Relaxed crystal structures

KAgSe2 (Pmmm), relaxed in r2SCAN:
{"group": "Pmmm", "cell": {"a": 4.035, "b": 4.878, "c": 5.987}, "sites": [["K", "1a", 0, 0, 0], ["Ag", "1g", 0, 0.5, 0.5], ["Se", "2t", 0.5, 0.5, 0.2333]]}

K2AgTaSe4 (Fddd), relaxed in r2SCAN:
{"group": "Fddd", "origin": 2, "cell": {"a": 6.105, "b": 13.715, "c": 23.694}, "sites": [["Ta", "8a", 0.125, 0.125, 0.125], ["Ag", "8b", 0.625, 0.125, 0.125], ["K", "16g", 0.125, 0.125, 0.9433], ["Se", "32h", 0.3421, 0.2302, 0.1845]]}

KAgBi2Se4 (R-3m), relaxed in r2SCAN:
{"group": "R-3m", "cell": {"a": 4.231, "c": 42.772}, "sites": [["K", "3a", 0, 0, 0], ["Ag", "3b", 0, 0, 0.5], ["Bi", "6c", 0, 0, 0.2427], ["Se", "6c", 0, 0, 0.1305], ["Se", "6c", 0, 0, 0.3852]]}

KAgLa2Se4 (R-3m), relaxed in r2SCAN:
{"group": "R-3m", "cell": {"a": 4.418, "c": 41.505}, "sites": [["K", "3a", 0, 0, 0], ["Ag", "3b", 0, 0, 0.5], ["La", "6c", 0, 0, 0.2413], ["Se", "6c", 0, 0, 0.1306], ["Se", "6c", 0, 0, 0.3859]]}

KAgLa2Se4 (Imma), relaxed in r2SCAN:
{"group": "Imma", "cell": {"a": 8.515, "b": 8.852, "c": 12.543}, "sites": [["Ag", "4a", 0, 0, 0], ["K", "4c", 0.25, 0.25, 0.25], ["La", "4b", 0, 0, 0.5], ["La", "4d", 0.25, 0.25, 0.75], ["Se", "8h", 0, 0.9839, 0.2602], ["Se", "8i", 0.2491, 0.25, 0.992]]}

KAgBi2Se4 (Imma), relaxed in r2SCAN:
{"group": "Imma", "cell": {"a": 8.404, "b": 8.677, "c": 12.075}, "sites": [["Ag", "4a", 0, 0, 0], ["K", "4c", 0.25, 0.25, 0.25], ["Bi", "4b", 0, 0, 0.5], ["Bi", "4d", 0.25, 0.25, 0.75], ["Se", "8h", 0, 0.9833, 0.2501], ["Se", "8i", 0.2488, 0.25, 0.992]]}

KAgY2Se4 (Imma), relaxed in r2SCAN:
{"group": "Imma", "cell": {"a": 8.241, "b": 8.562, "c": 11.999}, "sites": [["Ag", "4a", 0, 0, 0], ["K", "4c", 0.25, 0.25, 0.25], ["Y", "4b", 0, 0, 0.5], ["Y", "4d", 0.25, 0.25, 0.75], ["Se", "8h", 0, 0.9779, 0.2594], ["Se", "8i", 0.2563, 0.25, 0.9897]]}

KAgAc2Se4 (R-3m), relaxed in r2SCAN:
{"group": "R-3m", "cell": {"a": 4.555, "c": 41.557}, "sites": [["K", "3a", 0, 0, 0], ["Ag", "3b", 0, 0, 0.5], ["Ac", "6c", 0, 0, 0.2409], ["Se", "6c", 0, 0, 0.1321], ["Se", "6c", 0, 0, 0.3849]]}

KAgLu2Se4 (Imma), relaxed in r2SCAN:
{"group": "Imma", "cell": {"a": 8.141, "b": 8.451, "c": 11.809}, "sites": [["Ag", "4a", 0, 0, 0], ["K", "4c", 0.25, 0.25, 0.25], ["Lu", "4b", 0, 0, 0.5], ["Lu", "4d", 0.25, 0.25, 0.75], ["Se", "8h", 0, 0.9752, 0.2596], ["Se", "8i", 0.2596, 0.25, 0.9884]]}

KAgAc2Se4 (R-3m), relaxed in r2SCAN:
{"group": "R-3m", "cell": {"a": 4.47, "c": 43.864}, "sites": [["Ag", "3a", 0, 0, 0], ["K", "3b", 0, 0, 0.5], ["Ac", "6c", 0, 0, 0.0778], ["Se", "6c", 0, 0, 0.3703], ["Se", "6c", 0, 0, 0.216]]}

KAgSc2Se4 (Imma), relaxed in r2SCAN:
{"group": "Imma", "cell": {"a": 7.952, "b": 8.29, "c": 11.564}, "sites": [["Ag", "4a", 0, 0, 0], ["K", "4c", 0.25, 0.25, 0.25], ["Sc", "4b", 0, 0, 0.5], ["Sc", "4d", 0.25, 0.25, 0.75], ["Se", "8h", 0, 0.97, 0.2618], ["Se", "8i", 0.2628, 0.25, 0.9858]]}
